Relaxed surfaces of SrIr2Ga3 (P6/mmm)

Miller indices refer to the conventional cell with roughly a = 5.5 Å, c = 4.1 Å. A slab's termination, or an adsorbate's site, needn't be the most stable one. Unless it was free, the lattice is the bulk crystal's, which may come from another functional.

A (21-32) slab (48 Ga, 32 Ir and 16 Sr atoms), relaxed in r2SCAN with the first 32 atoms held:
96
Lattice="11.9992 0 0 -2.7231 13.5552 0 0 0 26.2321" pbc="T T F"
Ir -0.051 4.63 11.536
Ir -1.413 11.408 11.536
Ga 1.966 0.327 11.762
Ga 7.285 3.716 11.762
Ga 0.604 7.105 11.762
Ga 5.923 10.494 11.762
Ir 2.621 2.802 11.988
Ir 1.26 9.579 11.988
Sr 5.293 0.973 12.439
Ga 4.613 4.362 12.439
Sr 3.932 7.751 12.439
Ga 3.251 11.139 12.439
Ir 6.604 5.922 12.89
Ir 5.242 12.7 12.89
Ga 8.621 1.619 13.116
Ga 1.94 5.008 13.116
Ga 7.259 8.397 13.116
Ga 0.579 11.785 13.116
Ir 9.276 4.094 13.342
Ir 7.914 10.871 13.342
Sr -0.051 2.265 13.793
Ga -0.732 5.654 13.793
Sr -1.413 9.042 13.793
Ga -2.093 12.431 13.793
Ir 2.621 0.436 14.244
Ir 1.26 7.214 14.244
Ga 3.276 2.911 14.47
Ga 8.595 6.3 14.47
Ga 1.915 9.688 14.47
Ga 7.234 13.077 14.47
Ir 3.932 5.385 14.696
Ir 2.57 12.163 14.696
Ga 0.027 1.082 7.907
Sr 7.632 3.771 7.936
Ga -1.334 7.859 7.907
Sr 6.27 10.549 7.936
Ga 8.663 0.632 8.194
Ga 7.301 7.409 8.194
Ir 5.465 5.909 8.27
Ir 4.103 12.686 8.27
Ir 10.249 2.327 8.864
Ga -0.822 4.59 8.873
Ir 8.887 9.105 8.864
Ga -2.183 11.368 8.873
Ga 5.934 1.223 9.075
Ga 4.572 8.001 9.075
Sr 2.606 4.928 9.174
Sr 1.245 11.706 9.174
Ir 0.135 6.77 9.416
Ir -1.226 13.547 9.416
Ga 3.341 1.672 9.709
Ga 1.98 8.45 9.709
Ir 5.187 3.299 10.194
Ir 3.826 10.077 10.194
Ga 0.574 2.391 10.429
Ga -0.788 9.168 10.429
Ga 5.957 5.828 10.527
Ga 4.595 12.605 10.527
Ir 8.035 1.593 10.695
Ir 6.673 8.37 10.695
Sr 9.26 6.42 10.889
Sr 7.898 13.198 10.889
Ga 9.977 3.145 11.127
Ga 8.616 9.922 11.127
Ga 7.266 0.058 15.094
Ga 5.905 6.835 15.094
Sr 6.706 3.6 15.158
Sr 5.344 10.378 15.158
Ir 9.153 1.582 15.579
Ir 7.791 8.36 15.579
Ga 9.906 4.125 15.727
Ga 8.544 10.903 15.727
Ga 4.515 0.794 15.807
Ga 3.153 7.572 15.807
Ir -1.17 6.591 16.212
Ir -2.531 13.368 16.212
Ga 1.97 1.601 16.576
Ga 0.609 8.379 16.576
Ir 4.138 3.086 16.825
Ir 2.777 9.863 16.825
Sr 1.432 4.958 16.897
Sr 0.071 11.736 16.897
Ga 11.192 1.987 17.009
Ga 9.83 8.765 17.009
Ir 6.516 1.138 17.118
Ir 5.154 7.916 17.118
Ga 4.688 5.464 17.286
Ga 3.327 12.241 17.286
Ir 8.695 3.142 17.707
Ir 7.334 9.919 17.707
Ga 10.271 4.975 18.067
Ga 8.91 11.753 18.067
Ga 6.299 3.323 18.275
Ga 4.938 10.101 18.275
Sr 7.661 6.673 18.353
Sr 6.3 13.45 18.353

A (10-12) slab (36 Ga, 24 Ir and 12 Sr atoms), relaxed in r2SCAN with the first 28 atoms held:
72
Lattice="11.3249 0 0 5.6625 10.5791 0 0 0 26.4293" pbc="T T F"
Ga 1.416 0.043 11.376
Ga 4.247 0.043 11.376
Ga 7.078 0.043 11.376
Ga 9.909 0.043 11.376
Ir 8.494 6.091 11.683
Ir 14.156 6.091 11.683
Ga 5.662 2.317 12.296
Ga 11.325 2.317 12.296
Sr 5.662 7.606 12.296
Sr 11.325 7.606 12.296
Ir 8.494 9.121 12.908
Ir 14.156 9.121 12.908
Ga 4.247 4.59 13.215
Ga 7.078 4.59 13.215
Ga 9.909 4.59 13.215
Ga 12.741 4.59 13.215
Ir 5.662 0.058 13.521
Ir 11.325 0.058 13.521
Sr 2.831 1.573 14.134
Sr 8.494 1.573 14.134
Ga 8.494 6.863 14.134
Ga 14.156 6.863 14.134
Ir 5.662 3.089 14.747
Ir 11.325 3.089 14.747
Ga 7.078 9.136 15.053
Ga 9.909 9.136 15.053
Ga 12.741 9.136 15.053
Ga 15.572 9.136 15.053
Sr 5.419 8.308 7.189
Sr 10.916 8.487 7.413
Ga 1.792 1.43 7.943
Ir 8.191 7.407 8.333
Ir 13.937 7.78 8.399
Ga 14.374 10.321 8.489
Ir 3.926 0.524 8.926
Ir 7.479 9.758 8.972
Ir 6.388 0.097 9.127
Ga 11.207 2.789 9.138
Ir 10.942 0.408 9.204
Ga 5.431 2.423 9.26
Ga 9.747 5.862 9.346
Ga 4.071 6.056 9.406
Ga 12.581 6.072 9.538
Ga 6.927 5.838 9.591
Sr 8.348 2.909 10.173
Sr 2.688 3.14 10.403
Ga 8.529 8.25 10.595
Ga 14.093 8.354 10.638
Ir 5.401 4.373 10.733
Ir 11.149 4.518 10.849
Ir 8.276 4.674 15.599
Ir 13.826 4.821 15.692
Ga 11.243 0.822 15.795
Ga 5.723 0.924 15.836
Sr 11.133 6.043 16.053
Sr 5.483 6.271 16.257
Ga 4.047 3.37 16.823
Ga 9.713 3.106 16.871
Ga 12.525 3.116 17.036
Ga 6.872 3.338 17.103
Ga 13.882 6.785 17.159
Ga 8.327 6.396 17.315
Ir 8.045 8.769 17.257
Ir 14.823 9.125 17.29
Ir 10.241 10.033 17.432
Ir 12.36 8.667 17.474
Ir 11.048 1.395 18.03
Ga 5.818 9.427 17.955
Ir 5.294 1.795 18.075
Ga 10.226 7.8 18.486
Sr 8.007 0.706 19.013
Sr 2.538 0.877 19.251

A (20-21) slab (30 Ga, 20 Ir and 10 Sr atoms), relaxed in r2SCAN with the first 18 atoms held:
60
Lattice="9.7451 0 0 -3.2902 10.8365 0 0 0 25.8274" pbc="T T F"
Ir 1.582 3.439 11.176
Ir -0.063 8.858 11.176
Sr 6.455 1.96 11.871
Sr 4.81 7.378 11.871
Ir 1.582 0.48 12.566
Ir -0.063 5.899 12.566
Ga 3.196 2.45 12.914
Ga 2.373 5.159 12.914
Ga 7.246 5.159 12.914
Ga 1.551 7.868 12.914
Ga 0.728 10.577 12.914
Ga 5.601 10.577 12.914
Ir 4.81 4.419 13.261
Ir 3.165 9.837 13.261
Sr -0.063 2.94 13.956
Sr -1.708 8.358 13.956
Ir 4.81 1.46 14.652
Ir 3.165 6.879 14.652
Sr 9.496 0.001 7.574
Ga 6.392 0.39 8.603
Ga 0.975 3.022 8.648
Ga 5.742 3.295 8.575
Ga 4.935 5.924 8.642
Ga -0.975 8.705 8.638
Ga 3.912 8.573 8.667
Ir 3.347 3.976 8.78
Ir 1.509 9.315 8.836
Ir 7.848 2.262 9.293
Ir 6.278 7.934 9.251
Sr 1.388 6.302 9.4
Sr 3.235 0.985 9.616
Ir 4.985 10.372 10.308
Ir 6.659 4.975 10.416
Ga -0.799 4.103 10.729
Ga 0.017 1.498 10.783
Ga -1.657 6.949 10.776
Ga -2.439 9.611 10.829
Ga 4.159 4.245 10.943
Ga 2.551 9.625 10.928
Ga 2.196 0.693 14.899
Ga 0.588 6.073 14.885
Ga 7.186 0.707 14.998
Ga 4.73 8.82 15.044
Ga 6.404 3.369 15.051
Ga 5.546 6.214 15.098
Ir 7.833 5.343 15.411
Ir 6.217 10.783 15.519
Sr 1.512 9.333 16.211
Sr 3.359 4.016 16.427
Ir 6.644 8.056 16.534
Ir 8.214 2.383 16.576
Ir 3.238 1.003 16.991
Ir 1.4 6.342 17.047
Ga 5.722 1.613 17.19
Ga 0.835 1.745 17.16
Ga -0.188 4.394 17.185
Ga 3.772 7.296 17.179
Ga -1.645 9.928 17.224
Ga -0.995 7.023 17.253
Sr 4.996 10.317 18.253
